Relaxed structures from a DFT study of S substituting for Cu at the metastable form of the Σ5 (310)[001] symmetric tilt grain boundary in θ-CuAl2

They can include metastable forms and reference structures, such as a clean host or a free molecule. Learned potentials proposed many of the starting structures, and made any amorphous part.

A periodic cell (Al112Cu55S), relaxed in r2SCAN with the first 24 atoms held:
168
Lattice="9.5995 0 0 -2.3999 9.4891 0 0 0 26.8257" pbc="T T T"
Al 3.6 2.923 0.104
Al 8.4 2.923 0.104
Al -1.199 8.609 0.603
Al 3.6 8.609 0.603
Al 1.2 2.203 1.254
Al 6 2.203 1.254
Cu 0.021 4.552 1.333
Cu 2.38 4.552 1.333
Cu 4.82 4.552 1.333
Cu 7.179 4.552 1.333
Al 3.6 0.436 1.421
Al 8.4 0.436 1.421
Al 1.2 6.786 1.358
Al 6 6.786 1.358
Al 1.2 6.831 25.486
Al 6 6.831 25.486
Al 1.2 3.562 25.773
Al 6 3.562 25.773
Cu 0.025 1.041 26.032
Cu 2.376 1.041 26.032
Cu 4.824 1.041 26.032
Cu 7.175 1.041 26.032
Al -1.199 5.928 26.422
Al 3.6 5.928 26.422
Al 3.596 2.867 2.873
Al 8.394 2.866 2.872
Al -1.204 6.113 2.872
Al 3.601 6.11 2.878
Cu 0.002 8.334 2.975
Cu 2.403 8.325 2.97
Cu 4.803 8.33 2.965
Cu 7.203 8.33 2.977
Al 1.2 0.998 3.526
Al 6.002 0.99 3.526
Al 1.197 4.286 3.548
Al 6 4.287 3.546
Al 1.192 6.744 4.615
Al 6.002 6.747 4.62
Al 3.602 0.351 4.708
Al 8.402 0.356 4.704
Cu 4.798 2.62 5.048
Cu -0.007 2.623 5.053
Cu 2.397 2.621 5.055
Cu 7.201 2.628 5.06
Al -1.206 4.884 5.279
Al 3.591 4.869 5.288
Al -1.199 8.084 5.28
Al 3.603 8.062 5.254
Al 6.002 0.964 6.538
Al 1.193 1 6.582
Al 1.187 4.221 6.637
Al 5.992 4.237 6.626
Cu -0.011 6.456 6.867
Cu 2.396 6.457 6.868
Cu 4.793 6.459 6.857
Cu 7.189 6.466 6.882
Al 1.188 8.693 7.137
Al 6 8.705 7.131
Al 3.604 2.408 7.256
Al 8.408 2.409 7.28
Al -1.213 8.07 8.415
Al 3.607 8.064 8.409
Al -1.203 4.826 8.471
Al 3.574 4.833 8.48
Cu -0.013 0.78 8.835
Cu 2.386 0.799 8.814
Cu 4.788 0.756 8.751
Cu 7.204 0.772 8.767
Al 6.033 3.031 8.991
Al 1.205 3.073 9.066
Al 1.204 6.145 9.068
Al 5.969 6.149 9.108
Al 3.607 2.402 10.261
Al 1.172 8.617 10.288
Al 5.96 8.58 10.344
Al 8.401 2.341 10.398
Cu 0.036 4.55 10.7
Cu 4.736 4.526 10.677
Al -1.282 6.847 10.712
Al 3.679 6.845 10.745
Cu 7.212 4.548 10.759
Al 5.981 0.321 10.912
Al 1.171 0.312 10.961
Al 1.274 6.326 11.801
Al 6 2.676 11.908
Al 5.918 6.041 12.236
S 2.467 1.936 12.455
Cu -0.041 8.305 12.602
Cu 4.789 8.417 12.623
Cu 7.151 8.408 12.64
Cu 2.344 8.472 12.619
Al 1.155 3.845 12.698
Al 3.913 3.837 12.912
Al 8.236 3.321 13.086
Al -1.225 6.304 13.306
Al 3.52 6.523 13.476
Al 8.355 0.737 14.092
Al 3.485 0.499 14.235
Al 1.097 7.084 14.574
Al 5.988 7.194 14.645
Al 5.91 2.641 14.687
Cu 2.34 4.818 14.709
Cu 7.103 4.858 14.743
Cu -0.078 4.8 14.767
Cu 4.761 4.94 14.859
Al -1.304 8.87 14.906
Al 3.576 8.957 14.857
Al 1.074 2.733 15.227
Al -1.264 6.515 16.277
Al 3.522 6.579 16.281
Cu 2.326 1.052 16.43
Cu 4.725 1.113 16.367
Cu 7.106 1.109 16.4
Al 3.564 3.324 16.358
Al 8.239 3.334 16.392
Cu -0.104 1.062 16.472
Al 1.134 8.379 16.854
Al 5.918 8.427 16.937
Al 1.134 5.139 16.977
Al 5.945 5.169 17.01
Al 1.134 2.68 18.101
Al 5.925 2.697 18.077
Al 3.508 9.099 18.125
Al -1.257 9.062 18.152
Cu -0.06 6.817 18.469
Cu 2.34 6.822 18.454
Cu 4.734 6.849 18.491
Cu 7.14 6.833 18.482
Al 3.543 1.392 18.709
Al 8.313 1.396 18.735
Al 3.555 4.594 18.733
Al 8.34 4.595 18.745
Al 1.162 8.49 19.958
Al 5.963 8.491 19.982
Al 1.151 5.265 20.096
Al 5.946 5.261 20.085
Cu -0.043 3.029 20.333
Cu 2.355 3.036 20.325
Cu 4.754 3.03 20.332
Cu 7.155 3.04 20.342
Al 1.169 0.795 20.549
Al 5.966 0.803 20.543
Al -1.236 7.091 20.697
Al 3.551 7.095 20.697
Al 3.566 1.463 21.902
Al 8.363 1.46 21.902
Al 3.577 4.688 21.907
Al 8.382 4.688 21.914
Cu -0.028 8.744 22.19
Cu 4.77 8.745 22.194
Cu 2.383 8.756 22.182
Cu 7.184 8.752 22.195
Al 1.188 6.506 22.465
Al 5.987 6.507 22.462
Al 1.179 3.358 22.581
Al 5.98 3.358 22.583
Al 1.19 0.927 23.76
Al 5.99 0.927 23.761
Al -1.207 7.27 23.881
Al 3.584 7.279 23.884
Al 3.597 2.694 24.245
Al 8.398 2.695 24.244
Cu -0.013 5.013 24.176
Cu 2.403 5.012 24.168
Cu 4.787 5.017 24.176
Cu 7.201 5.013 24.173
Al 1.189 9.145 24.344
Al 5.988 9.148 24.35

A periodic cell (Al112Cu55S), relaxed in r2SCAN with the first 24 atoms held:
168
Lattice="9.5995 0 0 -2.3999 9.4891 0 0 0 26.8257" pbc="T T T"
Al 3.6 2.923 0.104
Al 8.4 2.923 0.104
Al -1.199 8.609 0.603
Al 3.6 8.609 0.603
Al 1.2 2.203 1.254
Al 6 2.203 1.254
Cu 0.021 4.552 1.333
Cu 2.38 4.552 1.333
Cu 4.82 4.552 1.333
Cu 7.179 4.552 1.333
Al 3.6 0.436 1.421
Al 8.4 0.436 1.421
Al 1.2 6.786 1.358
Al 6 6.786 1.358
Al 1.2 6.831 25.486
Al 6 6.831 25.486
Al 1.2 3.562 25.773
Al 6 3.562 25.773
Cu 0.025 1.041 26.032
Cu 2.376 1.041 26.032
Cu 4.824 1.041 26.032
Cu 7.175 1.041 26.032
Al -1.199 5.928 26.422
Al 3.6 5.928 26.422
Al 3.596 2.862 2.87
Al 8.395 2.861 2.869
Al -1.203 6.101 2.88
Al 3.599 6.102 2.876
Cu 0.003 8.317 2.968
Cu 2.405 8.318 2.965
Cu 4.803 8.317 2.969
Cu 7.202 8.318 2.97
Al 1.2 0.976 3.519
Al 6.003 0.976 3.52
Al 1.2 4.266 3.545
Al 5.999 4.27 3.547
Al 1.201 6.73 4.612
Al 6.005 6.726 4.623
Al 3.599 0.332 4.7
Al 8.401 0.33 4.709
Cu 2.398 2.596 5.047
Cu 4.796 2.598 5.048
Cu 7.2 2.597 5.05
Cu -0.005 2.599 5.052
Al -1.206 4.849 5.279
Al 3.6 4.845 5.28
Al -1.196 8.036 5.271
Al 3.604 8.043 5.263
Al 1.189 0.937 6.546
Al 6 0.939 6.542
Al 1.197 4.185 6.644
Al 6 4.185 6.642
Cu -0.004 6.407 6.872
Cu 2.396 6.429 6.855
Cu 4.797 6.426 6.87
Cu 7.195 6.415 6.883
Al 1.191 8.652 7.115
Al 6 8.653 7.126
Al 3.594 2.357 7.256
Al 8.395 2.358 7.272
Al 3.594 4.794 8.415
Al 8.377 4.775 8.465
Al -1.209 7.991 8.454
Al 3.594 7.994 8.459
Cu -0.01 0.705 8.784
Cu 2.396 0.715 8.76
Cu 4.794 0.716 8.757
Cu 7.202 0.714 8.771
Al 1.17 2.952 9.037
Al 6.007 2.966 9.031
Al 1.18 6.126 9.093
Al 5.993 6.156 9.127
Al 1.211 8.549 10.28
Al 8.378 2.22 10.447
Al 3.577 2.294 10.352
Al 6.017 8.567 10.37
Cu 2.369 4.533 10.633
Cu -0.04 4.484 10.718
Cu 4.782 4.521 10.659
Cu 7.188 4.492 10.741
Al -1.226 6.779 10.812
Al 3.596 6.794 10.837
Al 6.003 0.371 10.941
Al 1.235 0.398 10.968
Al 5.935 2.74 12.069
Al 1.207 2.776 12.06
Al 1.193 5.883 12.378
Al 5.965 5.929 12.359
Cu 0.031 8.303 12.485
Cu 2.392 8.35 12.555
Cu 4.845 8.435 12.613
Cu 7.197 8.516 12.661
Al 3.8 1.064 12.753
Al 3.568 3.897 12.808
Al 8.368 3.571 13.002
Al -1.236 6.588 13.524
Al 3.597 6.604 13.589
Al 8.408 0.889 14.081
Cu 7.148 4.941 14.746
Al 1.178 7.31 14.672
Al 5.973 7.287 14.686
Al 5.989 2.699 14.771
Al 1.039 2.753 14.809
Cu 2.344 4.928 14.763
Cu 4.787 4.913 14.77
Cu -0.02 4.988 14.766
Al 3.537 9.083 14.789
S 2.837 1.217 14.862
Al -1.266 9.033 14.945
Al 8.325 3.381 16.33
Al -1.213 6.647 16.321
Al 3.573 6.628 16.318
Cu -0.061 1.194 16.449
Cu 4.615 1.178 16.425
Cu 7.068 1.157 16.397
Al 3.58 3.474 16.423
Al 5.957 8.532 16.948
Al 1.16 5.212 16.991
Al 5.964 5.213 16.994
Al 1.15 8.465 17.011
Al 1.147 2.726 18.065
Al 5.912 2.758 18.068
Al -1.232 9.179 18.09
Al 3.528 9.155 18.14
Cu -0.037 6.871 18.523
Cu 2.377 6.863 18.5
Cu 4.781 6.912 18.495
Cu 7.174 6.88 18.483
Al 3.523 1.457 18.701
Al 8.328 1.469 18.701
Al 8.389 4.623 18.717
Al 3.595 4.682 18.814
Al 1.188 8.536 19.98
Al 5.992 8.577 19.96
Al 1.169 5.29 20.102
Al 5.995 5.319 20.109
Cu -0.023 3.068 20.339
Cu 2.376 3.079 20.34
Cu 4.779 3.076 20.338
Cu 7.178 3.091 20.332
Al 1.181 0.843 20.545
Al 5.976 0.85 20.542
Al -1.231 7.137 20.707
Al 3.595 7.125 20.71
Al 3.582 1.493 21.892
Al 8.378 1.504 21.903
Al 3.598 4.715 21.923
Al 8.393 4.718 21.916
Cu -0.017 8.783 22.187
Cu 2.398 8.782 22.191
Cu 4.783 8.788 22.182
Cu 7.192 8.79 22.193
Al 1.195 6.538 22.474
Al 5.992 6.545 22.482
Al 1.187 3.38 22.585
Al 5.99 3.38 22.581
Al 1.193 0.946 23.763
Al 5.995 0.948 23.763
Al -1.208 7.298 23.877
Al 3.6 7.3 23.886
Al 3.601 2.707 24.246
Cu -0.009 5.031 24.177
Cu 2.406 5.026 24.175
Cu 4.791 5.029 24.181
Cu 7.206 5.026 24.175
Al 8.4 2.71 24.252
Al 1.195 9.152 24.346
Al 5.99 9.15 24.348

A periodic cell (Al112Cu55S), relaxed in r2SCAN with the first 24 atoms held:
168
Lattice="9.5995 0 0 -2.3999 9.4891 0 0 0 26.8257" pbc="T T T"
Al 3.6 2.923 0.104
Al 8.4 2.923 0.104
Al -1.199 8.609 0.603
Al 3.6 8.609 0.603
Al 1.2 2.203 1.254
Al 6 2.203 1.254
Cu 0.021 4.552 1.333
Cu 2.38 4.552 1.333
Cu 4.82 4.552 1.333
Cu 7.179 4.552 1.333
Al 3.6 0.436 1.421
Al 8.4 0.436 1.421
Al 1.2 6.786 1.358
Al 6 6.786 1.358
Al 1.2 6.831 25.486
Al 6 6.831 25.486
Al 1.2 3.562 25.773
Al 6 3.562 25.773
Cu 0.025 1.041 26.032
Cu 2.376 1.041 26.032
Cu 4.824 1.041 26.032
Cu 7.175 1.041 26.032
Al -1.199 5.928 26.422
Al 3.6 5.928 26.422
Al 3.587 2.865 2.87
Al 8.389 2.87 2.876
Al -1.198 6.114 2.873
Al 3.6 6.114 2.872
Cu -0.002 8.334 2.971
Cu 2.398 8.331 2.977
Cu 4.797 8.336 2.975
Cu 7.197 8.329 2.968
Al 1.189 0.996 3.528
Al 5.986 1 3.531
Al 1.19 4.292 3.546
Al 5.99 4.291 3.546
Al 1.187 6.75 4.621
Al 5.983 6.752 4.618
Al 3.587 0.356 4.714
Al 8.392 0.359 4.71
Cu -0.021 2.631 5.055
Cu 2.383 2.625 5.051
Cu 4.778 2.63 5.052
Cu 7.183 2.624 5.063
Al -1.215 4.886 5.282
Al 3.575 4.886 5.287
Al -1.209 8.076 5.266
Al 3.588 8.09 5.274
Al 1.169 0.977 6.555
Al 5.971 0.988 6.58
Al 1.18 4.237 6.629
Al 5.977 4.257 6.605
Cu -0.023 6.464 6.881
Cu 2.375 6.482 6.869
Cu 4.773 6.49 6.873
Cu 7.174 6.481 6.863
Al 1.175 8.707 7.149
Al 5.964 8.72 7.149
Al 3.572 2.4 7.267
Al 8.375 2.403 7.277
Al 3.576 4.846 8.41
Al 8.372 4.844 8.448
Al -1.233 8.06 8.438
Al 3.564 8.057 8.475
Cu -0.036 0.762 8.791
Cu 2.373 0.763 8.786
Cu 4.758 0.78 8.817
Cu 7.159 0.786 8.845
Al 1.183 3.017 8.995
Al 5.964 3.072 8.964
Al 1.164 6.217 9.109
Al 5.976 6.272 9.101
Al 8.395 2.367 10.322
Al 3.558 2.332 10.41
Al 1.176 8.609 10.39
Al 5.944 8.653 10.407
Cu 2.356 4.573 10.619
Cu 4.751 4.639 10.638
Cu -0.017 4.516 10.742
Cu 7.2 4.654 10.704
Al -1.164 6.89 10.78
Al 3.48 6.895 10.854
Al 1.186 0.353 10.97
Al 5.923 0.428 11.024
Al 5.982 2.925 11.822
Al 1.246 2.699 12.049
Al 5.913 6.285 12.07
Al 1.202 5.973 12.317
Cu -0.024 8.314 12.648
Cu 2.363 8.412 12.722
Cu 4.776 8.504 12.737
Cu 7.157 8.466 12.664
Al 3.501 3.907 12.812
Al 8.442 3.499 12.928
Al -1.328 6.367 13.401
Al 3.636 6.472 13.629
Al 6.042 1.115 13.748
Al 8.63 0.915 14.02
S 5.318 3.269 14.186
Al 3.483 0.363 14.346
Cu 6.965 4.794 14.721
Cu 2.259 4.865 14.706
Al 1.069 7.084 14.721
Al 5.981 7.128 14.69
Al 1.2 2.645 14.788
Cu -0.14 4.817 14.77
Al -1.326 8.857 14.94
Al 3.567 8.583 15.329
Cu 7.167 1.046 16.339
Al 3.546 3.334 16.262
Al -1.294 6.481 16.296
Cu -0.031 1.112 16.414
Cu 2.372 1.114 16.424
Al 8.307 3.304 16.358
Al 3.6 6.143 16.36
Cu 4.78 1.055 16.48
Al 1.101 5.11 16.975
Al 6.007 5.152 17.02
Al 1.157 8.422 16.971
Al 5.998 8.427 16.966
Al 5.992 2.662 18.022
Al 1.173 2.694 18.07
Al -1.228 9.096 18.158
Al 3.588 9.062 18.199
Cu -0.022 6.836 18.486
Cu 2.377 6.792 18.469
Cu 4.776 6.81 18.493
Cu 7.185 6.825 18.501
Al 3.573 1.386 18.724
Al 8.38 1.397 18.695
Al 3.567 4.561 18.726
Al 8.4 4.586 18.735
Al 1.196 8.479 19.985
Al 5.994 8.492 19.974
Al 5.983 5.246 20.087
Al 1.18 5.258 20.106
Cu -0.004 3.025 20.329
Cu 2.392 3.03 20.334
Cu 4.796 3.02 20.289
Cu 7.193 3.021 20.308
Al 1.2 0.8 20.559
Al 5.997 0.802 20.566
Al -1.209 7.084 20.71
Al 3.584 7.09 20.698
Al 3.6 1.462 21.899
Al 8.398 1.462 21.901
Al 3.601 4.677 21.903
Al 8.402 4.676 21.908
Cu -0.009 8.748 22.197
Cu 2.405 8.746 22.199
Cu 4.795 8.744 22.187
Cu 7.206 8.747 22.198
Al 1.196 6.506 22.471
Al 6.002 6.5 22.459
Al 1.194 3.351 22.582
Al 6 3.353 22.561
Al 1.199 0.925 23.763
Al 6 0.927 23.76
Al -1.194 7.268 23.881
Al 3.609 7.273 23.886
Al 3.606 2.694 24.243
Al 8.403 2.694 24.245
Cu -0.004 5.011 24.178
Cu 2.411 5.011 24.17
Cu 4.796 5.01 24.164
Cu 7.208 5.007 24.167
Al 5.996 9.147 24.347
Al 1.197 9.146 24.351

A periodic cell (Al112Cu55S), relaxed in r2SCAN with the first 24 atoms held:
168
Lattice="9.5995 0 0 -2.3999 9.4891 0 0 0 26.8257" pbc="T T T"
Al 3.6 2.923 0.104
Al 8.4 2.923 0.104
Al -1.199 8.609 0.603
Al 3.6 8.609 0.603
Al 1.2 2.203 1.254
Al 6 2.203 1.254
Cu 0.021 4.552 1.333
Cu 2.38 4.552 1.333
Cu 4.82 4.552 1.333
Cu 7.179 4.552 1.333
Al 3.6 0.436 1.421
Al 8.4 0.436 1.421
Al 1.2 6.786 1.358
Al 6 6.786 1.358
Al 1.2 6.831 25.486
Al 6 6.831 25.486
Al 1.2 3.562 25.773
Al 6 3.562 25.773
Cu 0.025 1.041 26.032
Cu 2.376 1.041 26.032
Cu 4.824 1.041 26.032
Cu 7.175 1.041 26.032
Al -1.199 5.928 26.422
Al 3.6 5.928 26.422
Al 3.59 2.862 2.868
Al 8.384 2.864 2.873
Al -1.197 6.104 2.881
Al 3.597 6.109 2.875
Cu -0.003 8.327 2.965
Cu 2.396 8.324 2.977
Cu 4.793 8.33 2.973
Cu 7.194 8.316 2.974
Al 1.185 0.98 3.523
Al 5.985 0.99 3.524
Al 1.19 4.279 3.543
Al 5.989 4.28 3.549
Al 1.189 6.734 4.614
Al 5.978 6.739 4.623
Al 3.586 0.342 4.714
Al 8.389 0.343 4.709
Cu -0.025 2.609 5.048
Cu 2.383 2.609 5.044
Cu 4.778 2.615 5.05
Cu 7.179 2.609 5.06
Al -1.23 4.861 5.278
Al 3.587 4.868 5.284
Al -1.215 8.046 5.261
Al 3.589 8.072 5.277
Al 1.164 0.95 6.532
Al 5.968 0.975 6.578
Al 1.17 4.221 6.603
Al 5.971 4.198 6.658
Cu -0.036 6.428 6.859
Cu 7.169 6.441 6.888
Cu 2.373 6.452 6.863
Cu 4.777 6.461 6.878
Al 1.176 8.669 7.139
Al 5.965 8.695 7.139
Al 3.569 2.381 7.254
Al 8.361 2.369 7.267
Al 3.568 4.822 8.414
Al -1.221 8.028 8.435
Al 8.333 4.792 8.463
Al 3.569 8.032 8.453
Cu 2.366 0.739 8.74
Cu -0.041 0.728 8.773
Cu 4.753 0.751 8.812
Cu 7.15 0.775 8.849
Al 1.131 2.988 8.954
Al 5.933 3.016 9.071
Al 1.142 6.108 9.074
Al 5.952 6.209 9.122
Al 3.521 2.304 10.336
Al 8.387 2.317 10.346
Al 1.146 8.502 10.286
Al 5.967 8.654 10.374
Cu 2.332 4.488 10.622
Cu -0.067 4.493 10.716
Cu 4.731 4.593 10.671
Cu 7.147 4.516 10.762
Al -1.164 6.819 10.774
Al 3.435 6.829 10.822
Al 1.237 0.292 10.941
Al 5.864 0.206 10.971
Al 1.152 2.651 11.957
Al 5.892 6.365 11.979
Al 1.161 5.917 12.335
S 4.596 1.702 12.508
Cu 0.109 8.312 12.605
Cu 7.18 8.468 12.63
Al 5.924 3.659 12.699
Cu 4.772 8.546 12.66
Al 3.287 3.941 12.819
Al 8.493 3.467 12.993
Al -1.282 6.469 13.419
Al 3.438 6.782 13.526
Al 8.385 0.863 14.047
Al 3.634 0.412 14.288
Cu 4.734 4.895 14.622
Al 5.951 7.182 14.595
Al 1.179 2.685 14.697
Cu 7.139 4.859 14.709
Al 1.058 7.203 14.717
Cu -0.045 4.89 14.751
Cu 2.316 4.994 14.767
Al -1.267 8.984 14.827
Al 3.709 8.994 14.998
Al 5.986 2.84 15.314
Al 3.495 3.396 16.327
Al -1.248 6.583 16.267
Al 3.575 6.559 16.294
Cu -0.007 1.138 16.391
Cu 2.37 1.163 16.368
Al 8.453 3.377 16.381
Cu 4.774 1.109 16.453
Cu 7.217 1.139 16.495
Al 5.949 5.187 16.948
Al 5.974 8.445 16.885
Al 1.148 5.191 16.986
Al 1.154 8.477 16.973
Al 1.19 2.73 18.072
Al 5.993 2.739 18.122
Al -1.242 9.132 18.132
Al 3.584 9.101 18.161
Cu 4.773 6.845 18.469
Cu 7.169 6.849 18.45
Cu -0.038 6.871 18.485
Cu 2.37 6.856 18.483
Al 3.573 1.431 18.717
Al 8.403 1.429 18.738
Al 3.564 4.614 18.727
Al 8.381 4.624 18.743
Al 1.183 8.523 19.972
Al 5.984 8.511 19.965
Al 1.178 5.283 20.084
Al 5.974 5.29 20.092
Cu -0.009 3.057 20.335
Cu 2.387 3.058 20.336
Cu 4.786 3.055 20.327
Cu 7.19 3.063 20.344
Al 1.191 0.824 20.551
Al 5.995 0.823 20.559
Al -1.224 7.113 20.694
Al 3.587 7.109 20.696
Al 3.591 1.478 21.901
Al 8.395 1.479 21.902
Al 3.599 4.706 21.911
Al 8.394 4.711 21.912
Cu -0.013 8.764 22.19
Cu 2.4 8.764 22.19
Cu 4.787 8.761 22.19
Cu 7.199 8.767 22.187
Al 1.198 6.521 22.468
Al 5.993 6.52 22.466
Al 1.193 3.367 22.582
Al 5.994 3.372 22.583
Al 1.2 0.937 23.762
Al 5.999 0.936 23.761
Al -1.203 7.287 23.882
Al 3.602 7.287 23.888
Al 3.605 2.705 24.245
Al 8.404 2.702 24.247
Cu -0.006 5.021 24.176
Cu 2.407 5.02 24.171
Cu 4.792 5.022 24.177
Cu 7.208 5.022 24.172
Al 5.996 9.147 24.346
Al 1.198 9.151 24.347

A slab (Al112Cu55S), relaxed in r2SCAN with the first 24 atoms held:
168
Lattice="9.5995 0 0 -2.3999 9.4891 0 0 0 39.15" pbc="T T F"
Al 1.202 6.825 18.48
Al 6.001 6.825 18.48
Al 1.202 3.579 18.765
Al 6.001 3.579 18.765
Cu 0.028 1.049 19.015
Cu 2.376 1.049 19.015
Cu 4.827 1.049 19.015
Cu 7.175 1.049 19.015
Al -1.198 5.928 19.406
Al 3.602 5.928 19.406
Al 3.602 2.924 19.927
Al 8.401 2.924 19.927
Al -1.198 8.62 20.423
Al 3.602 8.62 20.423
Al 1.202 2.212 21.069
Al 6.001 2.212 21.069
Al 3.602 0.432 21.234
Al 8.401 0.432 21.234
Cu 0.023 4.559 21.152
Cu 2.381 4.559 21.152
Cu 4.822 4.559 21.152
Cu 7.181 4.559 21.152
Al 1.202 6.794 21.172
Al 6.001 6.794 21.172
Al -1.21 6.893 6.513
Al 3.591 6.893 6.512
Al 1.19 7.228 7.51
Al 5.989 7.229 7.51
Cu -0.009 5.012 7.653
Cu 2.391 5.012 7.651
Cu 4.791 5.012 7.654
Cu 7.19 5.013 7.651
Al 1.191 2.909 8.122
Al 5.99 2.909 8.123
Al -1.193 8.993 8.103
Al 3.606 8.993 8.103
Al 3.591 3.431 9.231
Al 8.391 3.43 9.23
Al -1.208 6.535 9.286
Al 3.591 6.536 9.286
Cu -0.002 1.212 9.485
Cu 2.393 1.215 9.486
Cu 4.797 1.212 9.484
Cu 7.192 1.215 9.486
Al 1.195 8.519 9.84
Al 5.995 8.519 9.841
Al 1.194 5.282 9.906
Al 5.994 5.282 9.907
Al 1.193 2.845 11.063
Al 5.992 2.844 11.064
Al -1.207 9.161 11.145
Al 3.592 9.162 11.144
Cu -0.006 6.916 11.446
Cu 2.394 6.916 11.449
Cu 4.793 6.917 11.446
Cu 7.194 6.916 11.448
Al 3.596 4.649 11.649
Al 8.396 4.649 11.646
Al 3.596 1.505 11.717
Al 8.396 1.506 11.716
Al 1.195 8.571 12.94
Al 5.995 8.572 12.939
Al 1.191 5.34 13.037
Al 5.99 5.34 13.035
Cu -0.005 3.111 13.312
Cu 2.39 3.113 13.309
Cu 4.796 3.11 13.313
Cu 7.191 3.113 13.31
Al 1.196 0.87 13.554
Al 5.995 0.87 13.553
Al -1.201 7.139 13.666
Al 3.599 7.138 13.666
Al 3.59 1.517 14.884
Al 8.39 1.517 14.885
Al 3.596 4.731 14.898
Al 8.396 4.731 14.899
Cu -0.009 8.787 15.169
Cu 2.403 8.786 15.166
Cu 4.791 8.788 15.167
Cu 7.203 8.787 15.167
Al 1.199 6.546 15.449
Al 5.999 6.545 15.447
Al 1.2 3.38 15.561
Al 6 3.379 15.562
Al 1.2 0.956 16.744
Al 6 0.954 16.745
Al -1.202 7.306 16.877
Al 3.599 7.307 16.877
Cu -0.005 5.03 17.147
Cu 2.408 5.033 17.149
Cu 4.795 5.032 17.146
Cu 7.208 5.032 17.149
Al 3.604 2.716 17.241
Al 8.404 2.715 17.242
Al 1.201 9.152 17.33
Al 6 9.153 17.331
Al 3.601 2.856 22.689
Al 8.399 2.858 22.687
Al -1.195 6.102 22.701
Al 3.606 6.098 22.707
Cu 0.004 8.317 22.793
Cu 2.403 8.315 22.801
Cu 4.801 8.317 22.802
Cu 7.202 8.316 22.795
Al 1.2 0.98 23.331
Al 5.994 0.984 23.333
Al 1.196 4.274 23.367
Al 5.997 4.27 23.371
Al 3.598 0.331 24.54
Al 8.405 0.334 24.533
Al 1.204 6.731 24.463
Al 6.003 6.727 24.464
Cu -0.007 2.6 24.868
Cu 2.397 2.6 24.869
Cu 4.797 2.594 24.876
Cu 7.195 2.597 24.88
Al -1.21 4.859 25.112
Al 3.6 4.853 25.116
Al -1.201 8.031 25.098
Al 3.605 8.056 25.108
Al 1.199 0.932 26.359
Al 6.001 0.945 26.407
Al 1.194 4.185 26.467
Al 5.997 4.174 26.497
Cu -0.003 6.426 26.726
Cu 2.401 6.433 26.713
Cu 4.805 6.439 26.711
Cu 7.2 6.424 26.74
Al 1.214 8.659 26.98
Al 6.008 8.671 26.955
Al 3.6 2.334 27.084
Al 8.404 2.338 27.09
Al 3.632 4.785 28.226
Al -1.189 4.781 28.292
Al -1.18 7.945 28.402
Al 3.614 7.964 28.355
Cu 0.017 0.695 28.582
Cu 2.403 0.693 28.571
Cu 7.212 0.725 28.649
Cu 4.815 0.733 28.658
Al 1.208 2.939 28.835
Al 6.041 2.954 28.901
Al 6.004 6.141 28.995
Al 1.198 6.157 28.974
Al 8.476 2.227 30.231
Al 3.557 2.313 30.159
Al 1.248 8.581 30.177
Al 6.034 8.593 30.163
Cu 2.448 4.569 30.406
Cu 0.06 4.442 30.496
Cu 4.829 4.478 30.476
Cu 7.24 4.446 30.571
Al 1.28 0.349 30.804
Al 5.993 0.259 30.823
Al -1.125 6.656 30.818
Al 3.568 6.859 30.835
Al 5.996 6.185 32.015
Al 1.539 2.897 32.1
Al 1.19 5.901 32.232
Cu 0.152 8.145 32.317
Cu 7.328 8.22 32.371
Cu 4.939 8.388 32.373
Al 5.955 3.437 32.495
Al 3.346 0.903 32.589
Al 8.598 3.661 32.645
Al 8.974 0.997 32.651
Al 3.593 4.752 32.729
S 5.649 1.206 32.98
